Relaxed structures: Fddd Sc2S3(001) on P42/nmc HgI2(001)

3 cells of Sc2S3(001) on 6 of HgI2(001), with [110] along [110]; the film is strained by +3.5% and −2.3% in the plane and −0.2% along its normal. The learned potential PET-MAD placed the film on the substrate, for up to three pairs of terminations. DFT then relaxed up to 6 Å on each side of the interface, with the rest of the substrate held and the rest of the film rigid, and the same atoms of each slab alone.

The interface (24 Hg, 48 I, 72 S and 48 Sc atoms), relaxed in r2SCAN+rVV10:
192
Lattice="4.4026 4.4026 0 -13.2078 13.2078 0 0 0 60.48" pbc="T T F"
I -2.188 4.402 7.628
I 2.215 4.402 7.628
I -6.59 8.805 7.628
I -2.187 8.805 7.628
I -10.993 13.207 7.628
I -6.59 13.207 7.628
Hg -4.388 4.395 9.4
Hg 0.015 4.395 9.4
Hg -8.79 8.798 9.4
Hg -4.388 8.798 9.4
Hg -13.193 13.2 9.4
Hg -8.79 13.2 9.4
I 0.012 2.2 11.165
I -4.391 6.602 11.165
I 0.012 6.602 11.165
I -8.793 11.005 11.165
I -4.391 11.005 11.165
I -8.793 15.407 11.165
I -2.201 4.403 13.812
I 2.201 4.403 13.812
I -6.604 8.805 13.812
I -2.201 8.805 13.812
I -11.006 13.208 13.812
I -6.604 13.208 13.812
Hg -2.201 2.201 15.582
Hg 2.201 2.201 15.582
Hg -6.604 6.604 15.582
Hg -2.201 6.604 15.582
Hg -11.006 11.006 15.582
Hg -6.604 11.007 15.582
I 0 2.201 17.352
I -4.403 6.604 17.352
I 0 6.604 17.352
I -8.805 11.007 17.352
I -4.403 11.007 17.352
I -8.805 15.409 17.352
I -2.201 4.403 20.097
I 2.201 4.403 20.097
I -6.604 8.805 20.097
I -2.201 8.805 20.097
I -11.006 13.208 20.097
I -6.604 13.208 20.097
Hg 0 0 21.867
Hg -4.403 4.403 21.867
Hg 0 4.403 21.867
Hg -8.805 8.805 21.867
Hg -4.403 8.805 21.867
Hg -8.805 13.208 21.867
I 0 2.201 23.638
I -4.403 6.604 23.638
I 0 6.604 23.638
I -8.805 11.007 23.638
I -4.403 11.007 23.638
I -8.805 15.409 23.638
I -2.222 8.798 26.021
I -2.212 4.297 26.222
I -6.656 8.916 26.165
I 2.191 4.266 26.665
I -6.613 13.414 26.675
I -10.986 13.19 26.904
Hg -6.427 6.58 27.737
Hg -2.119 6.619 27.795
Hg -6.206 10.963 27.996
Hg 2.076 6.668 28.173
Hg -10.63 15.428 28.593
Hg -10.888 10.996 28.748
I -4.339 6.694 29.559
I -4.047 10.984 29.725
I -0.206 6.727 29.809
I -0.14 2.404 29.963
I -8.33 10.799 30.016
I -8.656 15.451 30.529
S -5.567 12.291 32.749
S 1.888 2.015 32.824
S -4.054 4.941 32.779
S 1.384 5.756 32.774
S -4.516 8.687 32.769
S -10.471 11.639 32.807
Sc -0.582 1.711 32.899
Sc -8.003 11.932 32.883
Sc -2.084 9.017 32.965
Sc 1.608 3.902 34.501
Sc -4.289 6.819 34.496
Sc 0.87 7.556 34.519
S -7.632 10.157 34.542
Sc -5.046 10.49 34.498
Sc -5.789 14.144 34.487
S -0.95 3.491 34.556
S 4.147 4.308 34.562
S -1.731 7.222 34.579
S -2.446 10.82 34.569
Sc -10.896 13.427 34.566
S -8.326 13.736 34.553
S -3.989 5.04 36.342
S 1.286 5.681 36.341
S -4.596 8.606 36.334
S -10.466 11.526 36.348
S -5.465 12.367 36.328
Sc -0.614 1.693 36.428
S 1.886 2.114 36.357
Sc -2.092 9.025 36.44
Sc -7.966 11.951 36.422
Sc 1.579 3.889 38.208
Sc -4.291 6.824 38.208
Sc -5.759 14.161 38.208
S -0.933 3.455 38.261
S 4.089 4.318 38.262
S -1.781 7.253 38.262
S -7.651 10.188 38.262
S -2.4 10.793 38.261
S -8.271 13.728 38.261
Sc -1.358 5.356 39.977
Sc -7.228 8.291 39.977
Sc -8.695 15.628 39.977
Sc -0.621 1.686 40.099
S 1.909 2.132 40.052
S -3.961 5.067 40.052
S 1.247 5.646 40.051
S -4.623 8.581 40.051
Sc -2.089 9.024 40.099
S -10.493 11.516 40.051
Sc -7.959 11.959 40.099
S -5.428 12.405 40.052
S -0.976 3.586 41.813
S 4.131 4.19 41.816
S -1.739 7.125 41.816
S -7.609 10.06 41.816
S -2.444 10.924 41.813
S -8.314 13.859 41.813
Sc 1.577 3.89 41.906
Sc -4.293 6.825 41.906
Sc -5.761 14.163 41.906
Sc -1.359 5.356 43.681
Sc -7.229 8.292 43.681
Sc -8.697 15.629 43.681
S 1.958 2.121 43.776
S -3.912 5.056 43.776
S 1.196 5.659 43.774
S -4.674 8.594 43.774
S -10.544 11.529 43.774
S -5.38 12.394 43.776
S -1.026 3.6 45.537
S -1.688 7.112 45.538
Sc 0.845 7.558 45.489
S -7.558 10.047 45.538
Sc -5.025 10.493 45.489
S -2.494 10.938 45.537
Sc -10.895 13.428 45.489
S -8.364 13.873 45.537
S -9.026 17.385 45.538
Sc 1.577 3.889 45.614
Sc -4.294 6.824 45.614
Sc -5.761 14.162 45.614
S -3.869 4.925 47.33
S 1.153 5.786 47.327
S -4.717 8.721 47.327
S -10.587 11.656 47.327
S -5.337 12.263 47.33
S -11.207 15.198 47.33
Sc -1.357 5.356 47.381
Sc -7.227 8.29 47.381
Sc -8.695 15.628 47.381
Sc 0.843 7.557 49.15
Sc -5.027 10.492 49.15
Sc -10.897 13.427 49.15
S -1.059 3.571 49.263
S -1.656 7.14 49.259
S -7.526 10.075 49.259
S -2.526 10.908 49.263
S -8.396 13.843 49.263
S -8.994 17.412 49.259
S 1.954 2.034 50.997
S -3.916 4.97 50.997
S 1.193 5.746 50.998
S -4.677 8.681 50.998
S -10.547 11.616 50.998
S -5.384 12.307 50.997
Sc -0.628 1.691 51.094
Sc -1.36 5.357 51.112
Sc -7.23 8.292 51.112
Sc -2.095 9.028 51.094
Sc -7.966 11.963 51.094
Sc -8.697 15.63 51.112
Sc 0.843 7.561 52.596
Sc -5.027 10.495 52.596
Sc -10.897 13.431 52.596
S -1.568 7.232 52.844
S -7.438 10.167 52.844
S -8.906 17.505 52.844
S -1.148 3.483 52.85
S -2.615 10.82 52.85
S -8.485 13.755 52.85

The strained slab of Fddd Sc2S3(001) alone (72 S and 48 Sc atoms), relaxed in r2SCAN+rVV10:
120
Lattice="4.4026 4.4026 0 -13.2078 13.2078 0 0 0 33.6" pbc="T T F"
S 1.79 2.021 6.744
S -4.079 4.956 6.745
S 1.369 5.767 6.748
S -4.501 8.703 6.748
S -10.372 11.638 6.749
S -5.548 12.295 6.745
Sc -0.621 1.696 6.998
Sc -2.088 9.032 6.999
Sc -7.96 11.968 6.998
Sc 1.581 3.895 8.483
Sc -4.291 6.83 8.485
Sc 0.845 7.563 8.498
Sc -5.026 10.498 8.494
Sc -10.896 13.434 8.497
Sc -5.759 14.167 8.485
S -0.976 3.507 8.598
S 4.132 4.286 8.596
S -1.737 7.219 8.598
S -7.608 10.156 8.596
S -2.444 10.845 8.598
S -8.314 13.779 8.598
S 1.88 2.109 10.332
S -3.99 5.044 10.332
S 1.283 5.677 10.336
S -4.588 8.612 10.335
S -10.458 11.548 10.336
S -5.458 12.382 10.332
Sc -0.62 1.693 10.445
Sc -2.088 9.03 10.444
Sc -7.957 11.965 10.445
Sc 1.581 3.894 12.213
Sc -4.289 6.829 12.213
Sc -5.756 14.167 12.213
S -0.93 3.461 12.266
S 4.091 4.324 12.268
S -1.779 7.259 12.268
S -7.649 10.194 12.268
S -2.398 10.799 12.266
S -8.268 13.734 12.266
Sc -1.355 5.361 13.982
Sc -7.226 8.296 13.982
Sc -8.693 15.634 13.982
Sc -0.619 1.692 14.105
S 1.912 2.138 14.058
S -3.958 5.073 14.058
S 1.249 5.651 14.056
S -4.621 8.586 14.056
Sc -2.086 9.03 14.105
S -10.491 11.521 14.056
Sc -7.956 11.965 14.105
S -5.426 12.411 14.058
S -0.974 3.592 15.819
S 4.133 4.196 15.822
S -1.737 7.131 15.822
S -7.607 10.066 15.822
S -2.442 10.93 15.819
S -8.312 13.865 15.819
Sc 1.579 3.896 15.912
Sc -4.291 6.831 15.912
Sc -5.758 14.168 15.912
Sc -1.357 5.362 17.687
Sc -7.227 8.297 17.687
Sc -8.694 15.635 17.687
S 1.96 2.127 17.781
S -3.91 5.062 17.781
S 1.198 5.664 17.779
S -4.672 8.599 17.779
S -10.542 11.534 17.779
S -5.377 12.4 17.781
S -1.024 3.606 19.543
S 4.185 4.183 19.544
S -1.686 7.118 19.544
Sc 0.848 7.563 19.495
S -7.556 10.053 19.544
Sc -5.022 10.498 19.495
S -2.491 10.944 19.543
Sc -10.892 13.433 19.495
S -8.361 13.879 19.543
Sc 1.579 3.895 19.619
Sc -4.291 6.83 19.619
Sc -5.759 14.168 19.619
S -3.867 4.931 21.335
S 1.156 5.792 21.332
S -4.714 8.727 21.332
S -10.584 11.662 21.332
S -5.334 12.268 21.335
S -11.204 15.204 21.335
Sc -1.355 5.361 21.387
Sc -7.225 8.296 21.387
Sc -8.692 15.634 21.387
Sc 0.846 7.562 23.156
Sc -5.024 10.498 23.156
Sc -10.895 13.433 23.156
S -1.056 3.576 23.268
S -1.654 7.145 23.265
S -7.524 10.08 23.265
S -2.524 10.914 23.268
S -8.394 13.849 23.268
S -8.991 17.418 23.265
S 1.956 2.04 25.002
S -3.914 4.975 25.002
S 1.196 5.752 25.004
S -4.674 8.687 25.004
S -10.544 11.622 25.004
S -5.381 12.313 25.002
Sc -0.626 1.696 25.1
Sc -1.357 5.363 25.117
Sc -7.227 8.298 25.117
Sc -2.093 9.034 25.1
Sc -7.963 11.969 25.1
Sc -8.695 15.636 25.117
Sc 0.846 7.566 26.601
Sc -5.024 10.501 26.601
Sc -10.894 13.436 26.601
S 4.304 4.303 26.85
S -1.566 7.238 26.85
S -7.436 10.173 26.85
S -1.145 3.488 26.856
S -2.613 10.826 26.856
S -8.483 13.761 26.856
